Relaxed surfaces of AlVO3 (R-3)

Miller indices refer to the conventional cell with roughly a = 4.9 Å, c = 13.5 Å. A slab's termination, or an adsorbate's site, needn't be the most stable one. Unless it was free, the lattice is the bulk crystal's, which may come from another functional.

A (01-12) slab with OH added as an adsorbate (Al12HO37V12, net moment 1 μB), relaxed in r2SCAN+U with the first 20 atoms held:
62
Lattice="7.1955 0 0 -0.5573 7.1836 0 0 0 24.135" pbc="T T F"
O 1.858 2.505 6.142
O 5.176 6.097 6.138
O 4.319 1.412 6.216
O 0.444 5.004 6.213
V 6.097 0.711 6.507
V 2.221 4.305 6.506
Al 2.664 0.912 6.667
Al 5.983 4.506 6.664
O 0.836 0.438 7.123
O 6.352 2.748 7.081
O 4.155 4.03 7.123
O 2.476 6.34 7.084
V 0.907 2.404 7.894
Al 4.554 2.38 7.893
Al 0.677 5.971 7.895
V 4.229 5.994 7.895
O 2.843 1.733 8.329
O 6.162 5.326 8.324
O 5.403 0.695 8.391
O 1.526 4.286 8.39
O 5.104 2.894 9.61
O 1.229 6.48 9.618
O 0.448 1.83 9.763
O 3.761 5.423 9.765
V 2.336 1.131 10.132
Al 5.939 1.161 10.083
Al 2.056 4.747 10.085
V 5.654 4.713 10.127
O 4.132 0.794 10.837
O 2.456 3.09 10.821
O 0.256 4.38 10.833
O 5.773 6.676 10.8
V 4.256 2.749 11.509
V 0.376 6.342 11.498
Al 3.974 6.31 11.542
Al 0.658 2.726 11.572
O 6.149 2.041 11.851
O 2.272 5.635 11.864
O 1.491 0.989 12.013
O 4.803 4.571 12.015
O 4.504 6.776 13.241
O 3.735 2.13 13.327
O 1.135 3.165 13.294
O -0.124 5.732 13.293
Al 2.014 1.492 13.747
V 5.681 1.462 13.708
V 1.812 5.037 13.728
Al 5.37 5.073 13.731
O 0.247 1.101 14.509
O 5.767 3.422 14.462
O 3.573 4.717 14.541
O 1.875 7.011 14.534
Al 3.94 2.967 14.966
Al 0.061 6.524 14.964
V 3.817 6.74 15.13
V 0.456 3.063 15.327
O 2.265 2.49 15.415
O 0.874 4.886 15.447
O 5.598 6.048 15.412
O 4.74 1.372 15.53
H 6.081 1.969 16.635
O 6.887 2.513 16.795

A (01-12) slab with O added as an adsorbate (Al12O37V12), relaxed in r2SCAN+U with the first 20 atoms held:
61
Lattice="7.1955 0 0 -0.5573 7.1836 0 0 0 24.135" pbc="T T F"
O 1.858 2.505 6.142
O 5.176 6.097 6.138
O 4.319 1.412 6.216
O 0.444 5.004 6.213
V 6.097 0.711 6.507
V 2.221 4.305 6.506
Al 2.664 0.912 6.667
Al 5.983 4.506 6.664
O 0.836 0.438 7.123
O 6.352 2.748 7.081
O 4.155 4.03 7.123
O 2.476 6.34 7.084
V 0.907 2.404 7.894
Al 4.554 2.38 7.893
Al 0.677 5.971 7.895
V 4.229 5.994 7.895
O 2.843 1.733 8.329
O 6.162 5.326 8.324
O 5.403 0.695 8.391
O 1.526 4.286 8.39
O 5.101 2.893 9.617
O 1.237 6.482 9.629
O 0.441 1.83 9.761
O 3.749 5.427 9.783
V 2.339 1.126 10.139
Al 5.929 1.154 10.089
Al 2.052 4.744 10.077
V 5.652 4.72 10.132
O 4.13 0.78 10.834
O 2.461 3.086 10.777
O 0.263 4.391 10.813
O 5.781 6.676 10.797
Al 0.653 2.724 11.522
V 4.247 2.75 11.506
V 0.375 6.354 11.509
Al 3.973 6.303 11.571
O 6.147 2.055 11.857
O 1.469 1.01 12.033
O 4.806 4.575 12.014
O 2.262 5.631 11.951
O 1.248 3.26 13.176
O 4.523 6.772 13.243
O 3.748 2.143 13.295
O -0.138 5.723 13.284
V 5.676 1.484 13.735
Al 5.362 5.056 13.741
Al 2.017 1.526 13.767
V 1.737 4.95 13.758
O 0.245 1.153 14.547
O 5.757 3.421 14.524
O 3.531 4.701 14.498
O 1.858 6.991 14.491
Al 0.044 6.563 14.942
Al 3.932 2.954 14.984
V 3.814 6.737 15.117
O 2.267 2.467 15.38
O 0.913 4.913 15.368
O 5.602 6.03 15.397
O 4.711 1.338 15.462
V 0.369 2.986 15.577
O -0.064 2.78 17.072

A (01-12) slab with O added as an adsorbate (Al12O37V12, net moment 2 μB), relaxed in r2SCAN+U with the first 20 atoms held:
61
Lattice="7.1955 0 0 -0.5573 7.1836 0 0 0 24.135" pbc="T T F"
O 1.858 2.505 6.142
O 5.176 6.097 6.138
O 4.319 1.412 6.216
O 0.444 5.004 6.213
V 6.097 0.711 6.507
V 2.221 4.305 6.506
Al 2.664 0.912 6.667
Al 5.983 4.506 6.664
O 0.836 0.438 7.123
O 6.352 2.748 7.081
O 4.155 4.03 7.123
O 2.476 6.34 7.084
V 0.907 2.404 7.894
Al 4.554 2.38 7.893
Al 0.677 5.971 7.895
V 4.229 5.994 7.895
O 2.843 1.733 8.329
O 6.162 5.326 8.324
O 5.403 0.695 8.391
O 1.526 4.286 8.39
O 5.107 2.891 9.616
O 1.228 6.487 9.612
O 0.439 1.831 9.77
O 3.769 5.42 9.763
V 2.335 1.124 10.13
Al 5.929 1.154 10.089
V 5.653 4.713 10.127
Al 2.063 4.75 10.079
O 4.133 0.791 10.839
O 2.461 3.081 10.789
O 0.258 4.389 10.827
O 5.776 6.672 10.809
Al 0.645 2.723 11.537
V 4.248 2.746 11.514
V 0.382 6.339 11.512
Al 3.983 6.31 11.559
O 2.283 5.644 11.846
O 6.137 2.04 11.877
O 1.474 0.984 12.028
O 4.805 4.56 12.029
O 1.187 3.208 13.209
O 3.715 2.145 13.335
O -0.155 5.733 13.317
O 4.488 6.761 13.259
V 1.756 4.981 13.659
Al 1.975 1.515 13.752
V 5.661 1.474 13.753
Al 5.345 5.056 13.761
O 5.806 3.406 14.547
O 1.82 6.973 14.532
O 0.223 1.151 14.568
O 3.562 4.689 14.558
Al 3.91 2.952 14.999
Al 0.024 6.548 14.969
V 3.79 6.722 15.142
O 2.202 2.476 15.427
O 5.58 6.046 15.429
O 4.668 1.346 15.488
V 0.426 3.097 15.507
O 0.796 4.833 15.484
O -0.075 2.779 16.958

A (01-12) slab with O2H added as an adsorbate (Al12HO38V12, net moment 1 μB), relaxed in r2SCAN+U with the first 20 atoms held:
63
Lattice="7.1955 0 0 -0.5573 7.1836 0 0 0 24.135" pbc="T T F"
O 1.858 2.505 6.142
O 5.176 6.097 6.138
O 4.319 1.412 6.216
O 0.444 5.004 6.213
V 6.097 0.711 6.507
V 2.221 4.305 6.506
Al 2.664 0.912 6.667
Al 5.983 4.506 6.664
O 0.836 0.438 7.123
O 6.352 2.748 7.081
O 4.155 4.03 7.123
O 2.476 6.34 7.084
V 0.907 2.404 7.894
Al 4.554 2.38 7.893
Al 0.677 5.971 7.895
V 4.229 5.994 7.895
O 2.843 1.733 8.329
O 6.162 5.326 8.324
O 5.403 0.695 8.391
O 1.526 4.286 8.39
O 5.105 2.89 9.615
O 1.226 6.486 9.613
O 0.441 1.832 9.769
O 3.768 5.419 9.76
V 2.335 1.126 10.13
Al 5.934 1.155 10.087
V 5.655 4.712 10.127
Al 2.061 4.75 10.082
O 4.134 0.79 10.834
O 2.455 3.085 10.806
O 0.257 4.384 10.834
O 5.777 6.672 10.806
V 4.25 2.743 11.51
V 0.38 6.339 11.508
Al 0.649 2.721 11.554
Al 3.982 6.309 11.551
O 2.281 5.645 11.838
O 6.141 2.04 11.873
O 1.477 0.989 12.024
O 4.802 4.561 12.022
O 4.496 6.758 13.25
O 3.718 2.135 13.322
O 1.164 3.203 13.257
O -0.143 5.722 13.312
Al 2 1.48 13.749
V 5.669 1.468 13.749
V 1.777 5.006 13.671
Al 5.343 5.057 13.75
O 0.232 1.12 14.538
O 5.762 3.411 14.534
O 1.837 6.966 14.512
O 3.54 4.693 14.551
Al 3.918 2.948 14.986
Al 0.023 6.539 14.968
V 3.801 6.727 15.134
O 2.235 2.432 15.423
V 0.487 3.126 15.351
O 5.573 6.038 15.424
O 4.688 1.341 15.486
O 0.789 4.873 15.497
O -0.072 2.729 17.015
O 0.864 3.085 18.051
H 0.304 2.941 18.825

A (01-12) slab with O2H added as an adsorbate (Al12HO38V12, net moment 1 μB), relaxed in r2SCAN+U with the first 20 atoms held:
63
Lattice="7.1955 0 0 -0.5573 7.1836 0 0 0 24.135" pbc="T T F"
O 1.858 2.505 6.142
O 5.176 6.097 6.138
O 4.319 1.412 6.216
O 0.444 5.004 6.213
V 6.097 0.711 6.507
V 2.221 4.305 6.506
Al 2.664 0.912 6.667
Al 5.983 4.506 6.664
O 0.836 0.438 7.123
O 6.352 2.748 7.081
O 4.155 4.03 7.123
O 2.476 6.34 7.084
V 0.907 2.404 7.894
Al 4.554 2.38 7.893
Al 0.677 5.971 7.895
V 4.229 5.994 7.895
O 2.843 1.733 8.329
O 6.162 5.326 8.324
O 5.403 0.695 8.391
O 1.526 4.286 8.39
O 5.105 2.896 9.61
O 1.226 6.481 9.618
O 0.446 1.831 9.765
O 3.762 5.422 9.768
V 2.338 1.137 10.135
Al 5.938 1.163 10.084
Al 2.055 4.747 10.083
V 5.651 4.708 10.131
O 4.134 0.797 10.838
O 2.459 3.095 10.818
O 0.254 4.376 10.827
O 5.77 6.675 10.794
V 4.256 2.75 11.509
V 0.369 6.342 11.486
Al 3.978 6.312 11.545
Al 0.659 2.729 11.577
O 6.146 2.043 11.869
O 2.271 5.647 11.854
O 1.487 1.003 12.01
O 4.802 4.559 12.03
O 4.504 6.763 13.239
O 3.734 2.147 13.331
O 1.167 3.179 13.295
O -0.131 5.735 13.264
Al 2.017 1.507 13.738
V 5.679 1.468 13.737
V 1.836 5.032 13.703
Al 5.371 5.061 13.742
O 0.248 1.134 14.515
O 5.795 3.413 14.53
O 1.874 7.02 14.508
O 3.582 4.694 14.559
Al 0.059 6.542 14.916
Al 3.935 2.945 14.989
V 3.819 6.736 15.119
V 0.456 3.102 15.37
O 0.871 4.924 15.395
O 5.612 6.05 15.396
O 4.721 1.349 15.492
O 2.259 2.44 15.464
O 0.077 2.003 17.126
O 0.124 3.441 17.143
H 0.992 1.771 17.379

A (01-12) slab with O2H added as an adsorbate (Al12HO38V12, net moment 1 μB), relaxed in r2SCAN+U with the first 20 atoms held:
63
Lattice="7.1955 0 0 -0.5573 7.1836 0 0 0 24.135" pbc="T T F"
O 1.858 2.505 6.142
O 5.176 6.097 6.138
O 4.319 1.412 6.216
O 0.444 5.004 6.213
V 6.097 0.711 6.507
V 2.221 4.305 6.506
Al 2.664 0.912 6.667
Al 5.983 4.506 6.664
O 0.836 0.438 7.123
O 6.352 2.748 7.081
O 4.155 4.03 7.123
O 2.476 6.34 7.084
V 0.907 2.404 7.894
Al 4.554 2.38 7.893
Al 0.677 5.971 7.895
V 4.229 5.994 7.895
O 2.843 1.733 8.329
O 6.162 5.326 8.324
O 5.403 0.695 8.391
O 1.526 4.286 8.39
O 5.104 2.893 9.616
O 1.224 6.483 9.616
O 0.44 1.831 9.766
O 3.764 5.424 9.763
V 2.338 1.124 10.129
Al 5.93 1.156 10.086
Al 2.062 4.749 10.082
V 5.648 4.721 10.133
O 4.132 0.792 10.837
O 2.457 3.086 10.802
O 0.252 4.382 10.828
O 5.77 6.68 10.816
Al 0.651 2.717 11.541
V 4.256 2.755 11.504
V 0.375 6.337 11.501
Al 3.978 6.321 11.576
O 2.274 5.633 11.849
O 6.145 2.045 11.869
O 1.481 0.985 12.009
O 4.799 4.581 12.027
O 1.184 3.184 13.238
O 3.75 2.15 13.305
O -0.123 5.709 13.308
O 4.466 6.765 13.29
V 5.679 1.439 13.733
Al 2.055 1.486 13.72
V 1.816 5.054 13.695
Al 5.324 5.094 13.756
O 1.917 7.012 14.438
O 0.253 1.12 14.534
O 5.74 3.419 14.539
O 3.545 4.704 14.547
Al 0.066 6.557 14.939
Al 3.92 2.946 14.979
V 0.487 3.152 15.12
O 2.26 2.455 15.411
O 5.607 6.057 15.372
V 3.772 6.669 15.372
O 4.697 1.304 15.46
O 0.882 4.974 15.531
H 1.981 5.636 16.671
O 2.512 6.426 16.999
O 3.873 5.972 17.052

A (01-12) slab with O2H added as an adsorbate (Al12HO38V12, net moment 1 μB), relaxed in r2SCAN+U with the first 20 atoms held:
63
Lattice="7.1955 0 0 -0.5573 7.1836 0 0 0 24.135" pbc="T T F"
O 1.858 2.505 6.142
O 5.176 6.097 6.138
O 4.319 1.412 6.216
O 0.444 5.004 6.213
V 6.097 0.711 6.507
V 2.221 4.305 6.506
Al 2.664 0.912 6.667
Al 5.983 4.506 6.664
O 0.836 0.438 7.123
O 6.352 2.748 7.081
O 4.155 4.03 7.123
O 2.476 6.34 7.084
V 0.907 2.404 7.894
Al 4.554 2.38 7.893
Al 0.677 5.971 7.895
V 4.229 5.994 7.895
O 2.843 1.733 8.329
O 6.162 5.326 8.324
O 5.403 0.695 8.391
O 1.526 4.286 8.39
O 5.108 2.895 9.612
O 1.22 6.477 9.622
O 0.441 1.832 9.76
O 3.766 5.425 9.765
V 2.343 1.119 10.12
Al 5.934 1.153 10.083
V 5.65 4.72 10.134
Al 2.059 4.755 10.086
O 4.139 0.793 10.841
O 2.461 3.085 10.8
O 0.251 4.38 10.842
O 5.773 6.677 10.814
Al 0.664 2.718 11.533
V 4.261 2.763 11.501
V 0.366 6.329 11.532
Al 3.975 6.312 11.571
O 2.27 5.621 11.85
O 6.156 2.045 11.865
O 1.482 0.983 11.983
O 4.809 4.579 12.034
O 1.202 3.152 13.244
O 3.762 2.143 13.305
O 4.494 6.764 13.277
O -0.129 5.762 13.362
V 5.709 1.442 13.705
Al 2.054 1.464 13.678
V 1.797 5.051 13.717
Al 5.345 5.123 13.777
O 2.011 6.998 14.311
O 0.27 1.094 14.543
O 5.756 3.428 14.517
O 3.544 4.694 14.561
Al 3.935 2.957 14.951
V 0.477 3.131 15.11
Al 0.101 6.56 15.151
V 3.721 6.777 15.272
O 2.296 2.363 15.443
O 4.752 1.334 15.475
O 0.828 4.899 15.473
O 5.524 6.105 15.458
H 2.113 1.052 16.354
O 1.86 0.117 16.692
O 2.572 6.59 16.711
